Relaxed surfaces of MgBe2H6 (C2/c)

Miller indices refer to the conventional cell with roughly a = 10.8 Å, b = 7.7 Å, c = 8.9 Å, beta = 117.4°. A slab's termination, or an adsorbate's site, needn't be the most stable one. Unless it was free, the lattice is the bulk crystal's, which may come from another functional.

A (31-1) slab (32 Be, 96 H and 16 Mg atoms), relaxed in r2SCAN with the first 56 atoms held:
144
Lattice="8.8652 0 0 3.1157 11.3112 0 0 0 27.2768" pbc="T T F"
H 8.985 1.116 11.269
H 3.398 8.216 11.381
Be 7.48 3.674 11.46
H 4.274 3.941 11.494
H 7.198 5.036 11.517
Be 6.499 10.658 11.578
H 9.685 6.482 11.697
H 5.636 9.582 11.714
H 7.862 10.468 11.91
Mg 3.648 2.161 12.017
Mg 5.206 7.816 12.017
H 2.549 5.164 12.124
H 4.776 6.05 12.32
H 9.592 9.151 12.336
H 3.022 0.381 12.54
Be 3.913 4.975 12.456
H 3.214 10.596 12.517
Be 8.682 0.648 12.574
H 7.014 7.417 12.652
H 7.281 0.787 12.849
H 7.177 3.205 12.764
Be 10.425 5.961 12.755
H 5.244 1.779 12.856
Mg 11.31 9 12.891
Be 6.574 1.992 13.178
H 9.542 5.146 13.539
H 2.074 7.072 13.528
H 0.621 1.224 13.63
H 4.236 8.309 13.647
H 2.783 2.46 13.749
H 4.18 4.387 13.738
Be 7.148 7.54 14.099
Mg 2.412 0.533 14.386
H 8.478 7.753 14.421
H 6.441 8.746 14.427
Be 3.297 3.571 14.521
H 6.545 6.327 14.512
H 6.708 2.115 14.624
Be 5.04 8.885 14.703
H 10.7 9.151 14.737
Be 9.809 4.558 14.821
H 4.758 10.247 14.76
H 4.13 0.382 14.941
H 8.946 3.482 14.957
H 2.307 4.368 15.153
Mg 8.516 1.716 15.26
Mg 10.074 7.372 15.26
H 8.975 10.375 15.367
H 4.037 3.05 15.579
H 11.201 11.261 15.563
Be 10.339 10.186 15.699
H 6.524 4.496 15.76
H 9.448 5.592 15.783
Be 6.242 5.858 15.817
H 1.459 1.317 15.896
H 4.737 8.416 16.008
H 5.147 9.046 7.169
H 10.046 5.348 7.528
H 1.661 3.004 7.627
H 7.627 8.492 7.614
Be 6.249 8.469 7.979
H 5.864 7.108 8.13
H 5.688 2.983 8.151
H 7.975 4.314 8.179
H 9.807 9.948 8.206
H 4.444 11.115 8.172
Be 1.928 4.272 8.254
Be 4.735 9.74 8.406
H 3.573 1.422 8.517
H 3.262 4.466 8.617
Be 9.027 5.164 8.579
Mg 1.803 1.488 8.682
Mg 9.157 8.325 8.743
H 7.254 0.777 8.804
Mg 7.35 2.646 8.777
H 8.15 11.178 8.958
H 5.958 9.352 9.101
Be 9.549 10.992 9.133
H 8.593 6.42 9.203
H 3.607 9.256 9.165
H 9.948 4.455 9.439
H 5.692 5.339 9.448
Be 5.437 6.695 9.406
H 9.088 2.097 9.482
Mg 4.743 3.8 9.478
H 10.792 7.722 9.502
Be 4.209 0.799 9.588
H 4.044 6.901 9.653
Be 3.245 8.067 9.881
H 3.172 0.098 10.338
H 4.66 1.877 10.399
H 6.691 3.052 10.474
H 6.221 7.267 10.47
H 8.362 8.571 10.485
H 9.8 10.521 10.496
H 2.038 2.365 10.795
Be 9.459 2.353 10.843
Mg 7.971 6.619 11.139
Be 8.889 9.7 11.262
H 8.922 3.536 11.378
H 4.8 5.997 15.899
Be 7.949 11.143 16.015
Mg 5.751 2.914 16.138
Be 4.263 7.18 16.434
H 2.819 7.167 16.482
H 5.36 0.961 16.792
H 7.501 2.265 16.807
H 7.031 6.48 16.803
H 7.038 10.323 16.781
H 9.062 7.655 16.877
H 10.55 9.435 16.939
Be 1.612 1.466 17.395
H 0.812 2.631 17.624
Be 9.513 8.733 17.688
H 2.93 1.81 17.775
H 8.03 4.193 17.829
H 3.774 5.078 17.838
Mg 8.979 5.732 17.799
H 4.634 7.436 17.795
Be 8.285 2.838 17.87
H 1.25 0.276 18.112
H 5.129 3.113 18.074
Be 7.289 9.851 18.143
H 7.764 0.18 18.176
H 8.688 9.665 18.319
Mg 4.565 1.207 18.533
Mg 6.372 6.886 18.499
H 6.468 8.755 18.473
Mg 3.054 8.045 18.595
Be 4.695 4.368 18.698
H 1.594 5.067 18.66
H 10.149 8.11 18.76
Be 3.237 11.104 18.871
Be 2.929 5.261 19.023
H 7.858 2.425 19.147
H 5.747 5.219 19.098
H 8.034 6.55 19.126
H 3.528 9.729 19.105
H 7.031 10.895 19.071
Be 7.473 1.064 19.298
H 3.196 6.528 19.649
H 6.095 1.04 19.663
H 3.676 4.185 19.748
H 8.575 0.486 20.107

A (31-1) slab (32 Be, 96 H and 16 Mg atoms), relaxed in r2SCAN with the first 56 atoms held:
144
Lattice="8.8652 0 0 3.1157 11.3112 0 0 0 27.4925" pbc="T T F"
H 4.804 8.106 11.377
H 4.967 3.894 11.489
H 8.767 0.715 11.624
Be 3.299 10.664 11.568
H 8.959 10.93 11.602
Be 8.068 6.336 11.685
H 2.389 2.161 11.805
H 7.205 5.261 11.822
H 9.431 6.147 12.018
Mg 6.775 3.495 12.125
Mg 8.333 9.15 12.125
H 4.118 0.843 12.232
H 6.345 1.729 12.428
H 2.296 4.829 12.444
Be 5.482 0.653 12.564
H 4.783 6.275 12.625
H 7.707 7.371 12.647
Be 4.501 7.637 12.681
H 8.583 3.096 12.76
Be 3.129 1.639 12.863
H 2.996 10.195 12.872
Mg 4.014 4.678 12.999
H 3.1 7.776 12.957
H 9.928 8.769 12.964
Be 11.259 8.982 13.286
H 2.246 0.824 13.647
H 3.643 2.751 13.636
H 5.305 8.213 13.738
H 5.749 0.065 13.846
H 5.805 3.987 13.754
H 7.468 9.45 13.857
Be 8.717 3.219 14.207
H 1.182 3.432 14.529
H 8.01 4.424 14.535
Mg 7.097 7.523 14.494
H 8.114 2.005 14.62
Be 7.981 10.561 14.629
H 2.527 9.105 14.732
Be 6.609 4.563 14.811
H 3.403 4.83 14.845
Be 2.512 0.236 14.929
H 6.327 5.926 14.868
H 8.815 7.372 15.049
H 4.766 10.472 15.065
H 3.876 0.047 15.261
Mg 2.778 3.05 15.368
Mg 4.335 8.706 15.368
H 1.679 6.054 15.475
H 3.905 6.94 15.671
H 8.722 10.04 15.687
Be 3.043 5.864 15.807
H 8.093 0.175 15.868
H 2.152 1.27 15.891
Be 7.811 1.537 15.925
H 6.144 8.307 16.003
H 6.306 4.095 16.115
H 6.552 4.639 7.279
H 1.94 2.118 7.506
H 6.045 9.779 7.576
H 9.036 4.291 7.762
Be 7.684 4.13 8.11
H 3.814 11.302 8.127
H 10.227 9.971 8.237
H 7.372 2.75 8.257
H 2.509 5.506 8.333
H 5.741 6.659 8.255
H 8.307 8.084 8.444
Be 1.559 1.121 8.46
Be 6.091 5.293 8.503
Mg 6.559 8.204 8.514
Mg 1.797 3.759 8.663
Mg 3.054 9.687 8.782
Be 6.187 10.582 8.773
H 3.129 7.785 8.909
H 2.775 0.605 9.048
H 9.783 6.771 9.131
H 4.955 4.826 9.214
H 7.304 4.997 9.23
Be 2.322 6.584 9.249
H 7.516 10.38 9.2
H 7.064 0.951 9.464
H 1.041 1.97 9.501
Be 6.89 2.327 9.515
H 5.381 9.459 9.608
H 5.486 2.512 9.712
H 3.363 3.311 9.731
Be 8.879 7.672 9.659
Mg 9.311 10.705 9.654
Be 4.694 3.665 10.012
H 7.806 7.045 10.419
H 9.249 8.826 10.428
H 9.92 4.244 10.544
H 11.415 10.033 10.535
H 7.689 2.858 10.587
H 2.56 6.188 10.628
Be 5.378 9.393 11.122
Mg 0.674 2.319 11.288
Be 1.598 5.351 11.341
H 6.699 9.517 11.459
H 4.731 10.587 11.471
H 6.38 1.614 16.021
H 4.411 2.683 16.033
Be 9.512 6.85 16.152
Mg 10.436 9.882 16.204
Be 5.732 2.807 16.371
H 8.55 6.013 16.864
H 10.055 7.956 16.949
H 3.422 9.343 16.905
H 8.561 2.167 16.957
H 1.861 3.374 17.065
H 3.304 5.156 17.074
Be 6.417 8.535 17.481
Mg 1.799 1.495 17.838
Be 2.231 4.529 17.834
H 7.747 8.89 17.762
H 5.625 9.688 17.781
H 5.729 2.741 17.884
Be 4.22 9.873 17.977
H 10.069 10.23 17.991
H 4.046 11.249 18.028
Be 8.789 5.616 18.243
H 3.594 1.821 18.293
H 3.807 7.203 18.263
H 6.156 7.375 18.279
H 5.219 0.284 18.444
H 10.193 5.429 18.362
H 7.981 4.415 18.583
Be 4.924 1.618 18.72
Mg 8.057 2.513 18.71
Mg 9.313 8.442 18.829
Mg 4.552 3.996 18.978
H 2.804 4.116 19.049
Be 5.019 6.907 18.989
Be 9.552 11.08 19.032
H 5.37 5.542 19.237
H 8.602 6.695 19.159
H 3.738 9.451 19.235
H 0.884 2.23 19.255
H 7.297 0.898 19.365
Be 3.426 8.071 19.383
H 10.94 7.91 19.73
H 5.066 2.421 19.916
H 9.17 10.082 19.986
H 4.558 7.562 20.214

A (111) slab (24 Be, 72 H and 12 Mg atoms), relaxed in r2SCAN with the first 42 atoms held:
108
Lattice="6.6048 0 0 1.1124 11.6796 0 0 0 28.2227" pbc="T T F"
Be 1.754 0.765 11.474
H 0.332 1.055 11.616
H 7.021 9.651 11.745
H 3.971 9.106 12.262
H 2.942 6.023 12.391
Be 1.521 6.313 12.533
H 2.217 0.159 12.631
H 6.166 3.385 12.6
H 5.265 5.488 12.793
H 1.031 5.024 12.856
H 5.962 11.473 12.927
Mg 5.685 1.679 12.975
Be 6.638 10.195 12.998
Be 6.331 4.614 13.234
H 1.454 7.299 13.574
Be 4.502 8.875 13.555
H 1.24 10.388 13.665
H 5.876 9.243 13.752
H 3.973 1.827 13.897
Mg 3.302 0 14.111
H 3.38 4.06 14.108
Mg 3.859 5.84 14.111
H 4.337 7.619 14.115
H 3.744 9.853 14.326
H 1.842 2.437 14.47
H 6.477 1.292 14.557
H 6.264 4.381 14.648
Be 3.215 2.804 14.668
Be 1.386 7.066 14.988
Be 1.079 1.484 15.225
Mg 2.032 10 15.248
H 1.756 0.207 15.296
H 2.452 6.192 15.429
H 6.687 6.656 15.367
H 1.551 8.294 15.623
H 5.5 11.52 15.592
Be 6.196 5.366 15.69
H 4.775 5.657 15.832
H 3.747 2.573 15.961
H 0.696 2.028 16.478
H 7.385 10.625 16.607
Be 5.964 10.915 16.748
H 2.833 1.386 7.285
H 2.902 10.723 7.912
H 5.145 1.374 8.132
Be 2.13 0.428 8.184
H 1.005 4.523 8.3
Be 3.784 1.522 8.401
H 1.009 1.052 8.747
H 1.357 6.787 8.739
Be 1.859 5.491 9.009
H 3.274 0.387 9.103
H 3.258 5.477 9.143
H 3.55 2.694 9.229
Be 6.849 4.389 9.55
Mg 2.227 10.139 9.552
Mg 6.111 1.37 9.738
H 5.749 5.37 9.731
H 7.159 8.9 9.684
H 7.016 11.045 9.876
H 6.464 3.164 10.018
Mg 6.743 7.053 10.088
H 3.12 8.614 10.15
H 1.297 5.085 10.314
H 5.056 9.75 10.289
Be 6.449 9.883 10.467
Be 3.559 2.427 10.653
H 2.952 11.315 10.658
Mg 4.066 5.364 10.845
H 4.929 7.364 10.828
Be 4.298 8.69 10.933
H 4.664 1.589 11.095
H 2.276 2.025 11.096
H 3.75 3.665 11.314
H 1.015 7.183 11.606
H 6.702 4.496 16.616
H 3.967 8.015 16.909
H 5.441 9.655 17.126
H 3.053 10.091 17.128
Be 3.419 2.989 17.29
H 2.788 4.316 17.395
Mg 3.652 6.315 17.378
H 4.766 0.364 17.565
Be 4.159 9.253 17.57
Be 1.269 1.797 17.756
H 2.661 1.929 17.934
H 6.42 6.595 17.909
H 4.597 3.065 18.073
Mg 0.974 4.627 18.135
H 1.254 8.516 18.204
H 0.701 0.634 18.347
H 0.559 2.779 18.539
H 1.968 6.309 18.492
Mg 1.606 10.309 18.484
Mg 5.49 1.54 18.671
Be 0.868 7.291 18.672
H 4.167 8.985 18.993
H 4.459 6.203 19.08
H 4.444 11.293 19.12
Be 5.858 6.188 19.213
H 6.36 4.892 19.484
H 6.708 10.628 19.475
Be 3.933 10.157 19.821
H 6.712 7.157 19.923
Be 5.588 11.251 20.038
H 2.573 10.305 20.091
H 4.815 0.957 20.31
H 4.884 10.294 20.938

A (011) slab (32 Be, 96 H and 16 Mg atoms), relaxed in r2SCAN with the first 62 atoms held:
144
Lattice="10.7613 0 0 -4.0882 10.9972 0 0 0 24.968" pbc="T T F"
H -3.21 9.221 10.512
H 2.52 10.635 10.647
H 3.019 2.606 10.732
H -1.166 3.554 10.686
Be 6.583 1.047 10.788
Be -0.842 6.581 10.752
Be 1.484 9.682 10.829
H 5.842 10.727 10.794
H 2.318 0.466 10.978
Mg 9.739 1.52 11.002
H 0.797 2.213 11.122
Be 3.528 3.884 11.138
Mg 0.646 4.164 11.11
Be 8.525 4.444 11.082
H 0.495 6.116 11.098
Mg -1.398 9.663 11.11
Mg 2.315 6.809 11.218
H -1.025 7.863 11.242
Be 5.471 7.282 11.432
H 2.124 8.599 11.426
Be 6.481 9.644 11.391
Be 2.135 1.748 11.468
H 2.459 4.775 11.534
H -1.726 5.722 11.488
H 5.446 8.691 11.573
H 0.415 10.105 11.708
H 4.134 6.949 11.907
H 6.399 1.575 12.055
H 4.564 3.73 12.095
H 7.886 3.88 12.183
H 6.356 6.571 12.312
H 6.991 10.087 12.656
H 9.549 1.78 12.785
H 2.109 1.93 12.873
H 0.274 4.085 12.913
H -1.549 9.709 13.061
H 2.17 6.552 13.26
H 4.214 0.885 13.434
H -2.861 7.967 13.395
Be 4.538 3.912 13.5
H 0.461 8.059 13.542
Be -2.886 9.376 13.536
H 4.311 10.935 13.48
Be 6.865 7.014 13.577
H 3.61 8.795 13.726
Be 3.145 1.776 13.83
H 5.876 3.448 13.846
Mg 0.27 9.849 13.75
Be 8.909 1.216 13.886
Mg 6.027 1.496 13.858
Mg 3.983 6.995 13.858
H 2.09 10.541 13.87
Mg 7.695 4.141 13.966
H 4.355 5.195 13.99
Be 1.101 6.975 14.139
H 3.654 3.054 14.236
Be 0.091 4.613 14.18
H 7.504 5.93 14.174
Be 3.427 10.077 14.216
H 7.839 2.107 14.283
H 0.065 6.023 14.321
H 5.795 7.437 14.456
H 0.551 2.434 7.249
H -1.667 7.56 7.304
H 3.311 8.142 7.304
H 5.756 8.296 7.38
H -0.196 9.765 7.37
H 2.626 3.634 7.639
H -3.168 10.892 7.558
Be 4.496 8.866 7.848
Mg -2.058 9.336 7.796
H 6.411 0.694 7.927
H 4.992 2.458 7.858
H 8.455 5.377 7.871
H 4.454 10.288 7.895
Be 0.59 1.237 8.11
H 7.944 3.067 8.085
H 4.211 6.088 8.053
H 6.23 4.838 8.215
Be 1.467 3.078 8.266
Mg 8.14 1.126 8.39
Mg 4.278 4.045 8.353
Be -1.974 6.676 8.411
Be 3.394 7.238 8.46
Be 5.373 1.34 8.629
Be 7.613 4.392 8.564
Mg 5.988 6.81 8.607
Be 0.116 10.16 8.702
H 4.208 0.561 8.879
H 10.057 1.291 8.861
H 1.667 1.758 8.912
H 7.715 7.348 9.037
H 4.33 8.157 9.148
H 0.895 3.998 9.205
H -0.85 6.515 9.301
H 2.362 6.819 9.312
H -1.161 9.865 9.31
H 1.036 9.345 9.47
H 5.745 1.834 9.931
H 7.581 4.548 9.999
H 4.195 4.474 10.076
H 7.956 1.335 10.3
H 5.688 6.505 10.325
H -3.103 10.152 14.643
H -1.283 4.325 14.668
H 2.478 1.186 14.892
H 9.853 1.113 14.969
H 0.928 3.826 15.037
H 1.549 7.313 15.498
H 3.746 6.793 15.658
H 0.223 9.838 15.656
H 3.435 10.142 15.667
H 5.778 1.662 15.763
H -1.745 8.501 15.82
H 5.631 9.31 15.931
H 5.006 3.902 16.056
H 7.378 4.37 16.107
H 2.465 5.099 16.089
Be 1.3 4.321 16.339
Be 2.469 6.498 16.266
Be 9.822 1.268 16.404
Mg -3.403 9.848 16.361
Be -0.809 9.419 16.508
Mg 2.395 1.615 16.615
Mg -1.467 4.535 16.578
Be 4.559 9.981 16.557
Be 5.206 2.583 16.702
H 0.443 0.823 16.754
H 9.491 2.593 16.883
Be 6.083 4.424 16.858
H -1.626 10.57 16.915
H 0.262 4.967 17.041
H 8.979 0.283 17.097
H 1.681 3.202 17.11
H -1.869 6.37 17.073
Be -1.911 7.792 17.12
Mg 4.643 7.321 17.172
H 4.047 2.026 17.329
H 5.753 5.765 17.41
H 2.781 6.893 17.598
H 7.59 8.361 17.588
H 6.123 3.226 17.719
H -0.726 8.516 17.664
H 4.252 9.097 17.664

A (20-1) slab (16 Be, 48 H and 8 Mg atoms), relaxed in r2SCAN with the first 28 atoms held:
72
Lattice="7.6608 0 0 -3.8304 7.995 0 0 0 25.1054" pbc="T T F"
Be 0.025 2.529 10.539
H 2.883 0.468 10.577
H 0.567 3.744 10.923
H 3.283 3.518 11.111
Be 1.7 0.722 11.266
H 6.56 2.284 11.395
Mg 1.915 4.867 11.485
H -2.729 7.45 11.575
Be 5.96 1.018 11.704
H 0.547 6.217 11.859
H 3.264 5.991 12.047
H 4.778 1.272 12.393
Be 3.805 7.206 12.431
H 2.036 1.452 12.47
H 6.755 0.302 12.636
Mg 3.68 2.651 12.812
H -0.906 5.001 12.989
H 2.036 3.85 13.155
H 4.778 4.03 13.232
Be -0.025 6.091 13.194
H -0.567 7.307 13.578
H -3.283 7.081 13.766
Be -1.7 4.284 13.921
H 1.101 5.847 14.05
Mg 1.915 0.435 14.14
H -1.101 3.018 14.23
Be 1.7 4.581 14.359
H 3.283 1.784 14.514
H 6.137 2.358 7.11
H 3.057 5.632 7.541
H 0.981 4.566 7.75
H -2.02 5.018 7.8
Mg -0.686 3.786 7.916
H 3.147 7.942 8.163
Be 2.205 4.861 8.394
H 0.506 7.855 8.381
Mg 5.637 1.179 8.526
Be 3.342 6.637 8.542
H 2.83 3.676 8.842
Be -2.234 5.491 9.118
H -3.044 6.649 9.17
H -0.537 2.55 9.252
H 4.46 2.288 9.474
H 2.168 5.878 9.505
H -0.945 5.715 9.689
Be 3.908 3.511 9.79
H 4.897 4.51 9.996
Mg 0.147 7.209 10.059
H 0.932 1.457 10.34
H 5.666 0.263 10.495
H 0.587 1.605 14.777
H 2.915 4.763 14.992
H -1.943 5.093 15.071
Be -0.016 2.81 15.17
H 0.869 3.927 15.292
Mg 3.963 6.112 15.551
H -2.239 7.575 15.846
Be 3.909 1.79 15.889
H 2.483 7.176 15.905
H 5.09 0.99 16.056
H -0.065 7 16.192
H 4.296 3.036 16.367
H -0.575 2.784 16.499
Be 1.334 7.645 16.502
Mg -1.808 4.151 16.743
Be -1.202 7.933 16.719
H 2.842 1.334 16.755
H 4.561 5.407 17.166
Be -0.056 6.503 17.641
H -0.327 5.141 17.727
H 1.202 7.181 17.908
H -1.163 7.359 18.021

A (20-1) slab (32 Be, 96 H and 16 Mg atoms), relaxed in r2SCAN with the first 54 atoms held:
144
Lattice="8.8652 0 0 -2.2452 13.8177 0 0 0 24.9398" pbc="T T F"
H 4.873 5.532 10.581
H -0.682 12.441 10.581
H 3.495 3.179 10.769
H 6.805 10.088 10.769
Be 1.657 5.815 10.924
Be 4.967 12.724 10.924
H 0.967 0.758 11.052
Mg 5.303 3.83 11.142
H 4.277 7.667 11.052
Mg -0.252 10.739 11.142
H 0.774 6.903 11.233
H 4.084 13.812 11.233
Be 0.084 1.845 11.361
Be 3.394 8.754 11.361
H 7.111 4.481 11.516
H 1.556 11.39 11.516
H 5.733 2.129 11.704
H 0.178 9.038 11.704
Be 6.596 1.115 12.089
H 0.824 2.802 12.051
H 2.171 5.197 12.127
Be 1.041 8.024 12.089
H 4.134 9.711 12.051
H 5.481 12.106 12.127
H 7.96 1.438 12.293
H 2.404 8.347 12.293
Mg 2.542 3.196 12.47
Mg 5.852 10.105 12.47
H 6.642 6.317 12.647
H 1.087 13.226 12.647
H 4.333 4.161 12.812
H -1.222 11.07 12.812
H 3.311 1.61 12.889
Be 7.245 5.051 12.851
H 6.621 8.519 12.889
Be 1.69 11.96 12.851
H -0.29 5.015 13.236
H 3.02 11.923 13.236
H 6.235 0.653 13.424
H 0.68 7.562 13.424
Be 3.029 0.434 13.579
Be 6.339 7.343 13.579
H 6.538 4.141 13.707
H 0.983 11.05 13.707
Mg 1.306 5.745 13.797
Mg 4.616 12.654 13.797
H 1.629 0.441 13.887
H 4.939 7.35 13.887
Be 5.137 4.148 14.016
Be -0.418 11.057 14.016
H 1.932 3.928 14.171
H 5.242 10.837 14.171
H 2.901 6.476 14.359
H 6.212 13.385 14.359
H 6.058 2.583 7.232
H 0.283 9.44 7.251
H -0.293 11.551 7.274
H -0.504 7.308 7.536
H 3.32 0.32 7.569
H 1.958 7.884 7.64
H 7.863 1.04 7.666
H 5.605 0.242 7.771
Be 6.507 1.345 7.909
Be 0.605 8.203 7.889
H -0.209 3.741 8.146
Be -0.294 10.389 8.101
H 2.942 10.426 8.098
Be 4.375 0.352 8.524
Mg 3.493 8.674 8.511
H -1.66 10.39 8.499
Mg 0.158 12.798 8.481
Mg 0.336 2.065 8.552
Be 5.687 3.032 8.557
H 4.262 3.213 8.592
H 4.29 7.028 8.804
H 0.969 0.104 8.911
H 2.114 2.509 8.911
Be -0.94 7.45 8.939
H 5.123 9.667 9.063
H 6.25 1.873 9.225
H 6.741 8.162 9.239
H 1.94 12.887 9.224
H 6.235 4.075 9.321
H 0.263 8.215 9.296
H 0.512 10.816 9.291
Be 6.481 9.533 9.392
Be 3.406 2.461 9.462
H 7.623 6.277 9.591
H 3.917 1.129 9.673
Mg -0.742 4.573 9.725
Mg 2.667 11.175 9.749
H 2.637 6.246 10.009
H 5.941 13.11 9.981
Be 4.025 6.563 10.142
H 8.394 2.431 10.213
H 2.74 9.291 10.214
H 4.269 11.779 10.223
Be -1.61 13.481 10.249
H 0.967 4.793 10.286
H 3.834 0.304 14.745
H 4.781 2.993 14.689
H 7.164 7.261 14.722
H -0.776 9.899 14.662
Be -1.253 13.294 14.677
Be 4.232 6.474 14.8
H 4.856 5.181 14.929
H -0.727 12.049 14.964
Mg 5.484 1.447 15.152
H 0.152 2.917 15.286
Mg -0.027 8.327 15.263
Be 1.499 3.376 15.487
H 1.582 9.11 15.527
Be 4.901 10.288 15.543
H 0.92 6.59 15.622
H 3.628 9.697 15.614
H 4.152 13.364 15.606
H 7.236 1.902 15.728
H -0.764 5.172 15.747
H 2.151 11.547 15.657
H 2.358 2.358 15.988
H 5.842 9.361 15.952
H -1.107 13.8 16.035
H 4.419 6.997 16.117
Be 2.343 10.125 16.052
Be 8.141 2.832 16.448
H 1.542 4.504 16.375
Be 0.491 5.499 16.399
Mg 6.195 7.524 16.374
H 5.099 11.406 16.414
Mg 8.241 0.438 16.452
Mg 3.014 0.634 16.465
H 4.685 1.281 16.807
H -0.992 8.179 16.832
Be 4.281 12.492 16.804
Be 7.541 5.066 17.077
Be 2.004 11.847 17.058
H 7.3 3.667 17.258
H 6.43 5.861 17.327
H 0.915 12.75 17.311
H -0.098 1.945 17.379
H 2.031 10.449 17.473
H 3.166 12.426 17.639
H 5.197 13.184 17.64
H -0.068 5.515 17.728
